Relaxed point defects in HfAl3 (Pm-3m)

Each is one defect in a periodic cell, named by the atoms that it adds and removes. Nearby atoms may have rearranged, and its site needn't be the most stable one. Unless it was free, the lattice is the bulk crystal's, which may come from another functional.

One interstitial He atom (Al12HeHf4), relaxed in r2SCAN with the lattice free:
17
Lattice="-4.0975 -4.0973 -4.0973 -4.0975 -4.0973 4.0972 -4.0975 4.0973 -4.0973" pbc="T T T"
Al -8.227 -2.05 -6.139
Al -6.178 -0.183 -6.138
Hf -8.227 -4.099 -4.09
Hf -4.129 -4.099 -4.09
Al -6.178 -2.05 -4.09
Hf -4.129 -0.002 -4.09
Al -8.227 -6.148 -2.041
Al -6.178 -4.099 -2.041
Al -8.045 -2.05 -2.041
Al -4.311 -2.05 -2.041
He -2.082 -2.051 -2.04
Al -6.178 -0.002 -2.041
Al -2.08 0.179 -2.041
Al -6.178 -6.148 -0.174
Hf -4.129 -4.099 0.007
Al -6.178 -2.05 0.007
Al -2.08 -2.05 0.189

One interstitial Li atom (Al48Hf16Li), relaxed in r2SCAN with the lattice free:
65
Lattice="-8.1494 -8.1494 0 0 8.1494 8.1494 16.2988 16.2988 -16.2988" pbc="T T T"
Al 12.261 14.286 -14.264
Al 14.239 16.264 -14.264
Hf 8.18 12.196 -12.255
Al 10.189 14.286 -12.192
Hf 12.229 16.296 -12.224
Al 14.239 18.336 -12.192
Al 4.083 6.112 -10.19
Al 6.114 8.144 -10.19
Al 8.117 10.187 -10.165
Al 10.189 12.259 -10.165
Al 10.189 16.264 -10.214
Al 12.261 18.336 -10.214
Al 6.139 10.187 -8.187
Hf 8.149 12.227 -8.155
Al 10.189 14.237 -8.187
Hf 8.18 16.327 -8.124
Hf 12.198 16.327 -8.124
Hf 12.198 20.345 -8.124
Al 0.007 2.037 -6.115
Al 2.04 4.07 -6.115
Al 4.112 6.087 -6.115
Al 6.139 8.115 -6.115
Al 4.394 10.187 -6.115
Al 6.139 12.259 -6.115
Al 8.117 14.237 -6.115
Al 10.189 15.982 -6.115
Li 10.189 18.336 -6.115
Hf 4.049 8.178 -4.106
Hf 8.149 12.227 -4.075
Al 6.114 14.262 -4.072
Hf 8.18 16.327 -4.106
Hf 12.198 20.345 -4.106
Al 2.04 6.087 -4.043
Al 6.139 10.187 -4.043
Al 10.189 18.336 -3.761
Al -0.032 2.037 -2.065
Al 2.04 4.109 -2.065
Al -4.066 -2.037 -2.04
Al -2.035 -0.006 -2.04
Al 2.04 8.115 -2.015
Al 4.112 10.187 -2.015
Al 6.114 12.23 -2.04
Al 8.146 14.262 -2.04
Hf -4.07 -0.003 -0.005
Al -2.06 2.037 -0.038
Hf 0.031 4.047 0.025
Al 2.04 6.137 -0.038
Al 2.04 10.187 0.002
Hf 4.08 12.227 -0.005
Al 6.114 14.262 -0.009
Hf 8.149 16.296 -0.005
Al -6.11 -3.758 2.034
Al -0.314 2.037 2.034
Al -2.06 4.109 2.034
Al -0.032 6.137 2.034
Al 2.04 8.154 2.034
Al 4.072 10.187 2.034
Hf -4.07 4.077 4.074
Al -2.035 6.112 4.078
Hf 0 8.147 4.074
Al 2.04 10.187 4.067
Al -2.035 4.081 6.109
Al -0.003 6.112 6.109
Al -6.11 2.037 7.83
Al -2.035 6.112 8.141

One interstitial F atom (Al48FHf16), relaxed in r2SCAN with the lattice free:
65
Lattice="-0.0153 -8.1406 -8.1406 -8.1406 8.1406 -0.0153 16.2659 -16.2659 -16.2659" pbc="T T T"
Al 16.209 -22.393 -22.396
Al 14.204 -20.345 -22.372
Al 10.053 -16.479 -22.301
Hf 12.18 -20.33 -20.333
Al 14.219 -18.308 -20.346
Hf 12.197 -16.286 -20.29
Al 10.164 -14.253 -20.316
Al 12.182 -18.302 -18.305
Al 16.254 -18.308 -18.311
Al 10.139 -16.266 -18.293
Al 14.213 -16.271 -18.305
Al 8.116 -14.229 -18.311
Al 12.177 -14.228 -18.293
Al 6.079 -12.202 -18.326
Al 10.14 -12.205 -18.311
Hf 12.184 -16.273 -16.276
Hf 16.198 -16.286 -16.289
Al 10.139 -14.228 -16.265
Al 14.202 -14.228 -16.268
Hf 8.101 -12.19 -16.287
Hf 4.056 -12.146 -16.304
Al 6.073 -10.162 -16.289
Al 1.999 -10.15 -16.284
Al 8.098 -14.235 -14.238
Al 12.173 -14.228 -14.231
Al 6.092 -12.164 -14.239
Al 10.146 -12.187 -14.238
Al 8.075 -10.18 -14.239
Al 4.036 -10.15 -14.246
Al 1.998 -8.122 -14.246
Al 6.061 -8.125 -14.246
Hf 4.038 -12.19 -12.193
Hf 8.107 -12.196 -12.199
Al 6.08 -10.169 -12.233
Al 10.148 -10.18 -12.167
Hf 4.049 -8.138 -12.199
Hf 8.101 -8.127 -12.193
Al -2.049 -6.096 -12.182
Al 2.005 -6.094 -12.206
Al 6.079 -6.088 -12.223
Al 4.044 -10.206 -10.209
Al 8.141 -10.169 -10.172
Al 2.009 -8.133 -10.165
Al 6.117 -8.133 -10.209
Al -0.066 -6.096 -10.199
Al 4.044 -6.098 -10.165
Al -2.06 -4.089 -10.187
Al 2.007 -4.023 -10.199
Al 1.928 -6.017 -8.357
Hf 4.173 -8.262 -8.265
Hf -4.092 -4.056 -8.156
Al -2.024 -2.065 -8.151
Al -6.131 -2.021 -8.152
Hf 8.107 -8.138 -8.141
Al 6.073 -6.098 -8.136
Hf -0.039 -4.05 -8.146
F 2.847 -6.936 -6.939
Al 2.039 -4.032 -6.13
Al -4.096 -2.021 -6.116
Al -0.01 -2.027 -6.106
Al -2.067 0.007 -6.116
Al 4.265 -6.017 -6.019
Hf -0.009 -4.08 -4.083
Al 2.015 -2.027 -4.082
Hf -0.024 -0.003 -4.067

One interstitial N atom (Al48Hf16N), relaxed in r2SCAN with the lattice free:
65
Lattice="-8.1019 -8.1019 0 0 -8.1019 -8.1894 16.2039 -16.2038 -16.3789" pbc="T T T"
Al 10.134 -26.336 -20.502
Al 8.104 -26.345 -18.483
Al 6.065 -24.306 -18.483
Al 10.144 -24.306 -18.483
Al 8.104 -22.266 -18.483
Al 4.053 -26.327 -18.429
Al 10.126 -20.255 -18.429
Hf 8.104 -24.306 -16.549
Al 2.032 -22.276 -16.356
Al 6.081 -22.283 -16.4
Al 10.128 -22.283 -16.4
Hf 4.053 -20.255 -16.375
Hf 8.104 -20.274 -16.367
Al 6.075 -18.234 -16.356
Al 10.134 -18.234 -16.356
Al 14.183 -18.227 -16.4
Hf 12.174 -16.204 -16.367
Hf 8.104 -16.204 -16.348
Al 0.002 -22.273 -14.334
Al 4.064 -22.279 -14.334
Al 6.077 -20.265 -14.334
Al 2.029 -20.244 -14.334
Al 4.043 -18.231 -14.334
Al 8.104 -18.237 -14.334
Al 6.071 -16.204 -14.334
Al 10.138 -16.204 -14.334
Hf 4.053 -20.255 -12.294
Hf 0.002 -20.236 -12.302
Al -2.021 -18.227 -12.269
Al 2.026 -18.227 -12.269
Al 6.075 -18.234 -12.312
Hf 4.034 -16.204 -12.302
Hf 8.104 -16.204 -12.321
Al 2.026 -14.181 -12.269
Al 6.075 -14.174 -12.312
Al 10.134 -14.174 -12.312
Hf 0.002 -16.204 -12.12
Al -4.049 -18.225 -10.24
Al -2.037 -16.204 -10.186
Al 2.042 -16.204 -10.186
Al 0.002 -14.164 -10.186
Al 4.053 -14.182 -10.24
Al 2.024 -12.153 -10.24
Al 6.083 -12.153 -10.24
Al 8.104 -10.142 -10.186
Al -2.027 -14.174 -8.167
Hf -4.049 -12.153 -8.185
Hf 0.002 -12.134 -8.178
Al 2.026 -10.125 -8.21
Hf 4.034 -8.102 -8.178
Al -4.059 -14.177 -6.145
Al -6.073 -12.163 -6.145
Al -2.025 -12.142 -6.145
Al -4.038 -10.129 -6.145
Al 0.002 -10.109 -6.145
Al -2.004 -8.102 -6.145
N 0.002 -8.102 -6.145
Al 2.009 -8.102 -6.145
Al 0.002 -6.095 -6.145
Hf -4.049 -12.153 -4.105
Hf -4.03 -8.102 -4.112
Al -2.021 -6.079 -4.08
Hf 0.002 -4.07 -4.112
Al -4.049 -6.08 -2.05
Al -2.019 -4.051 -2.05
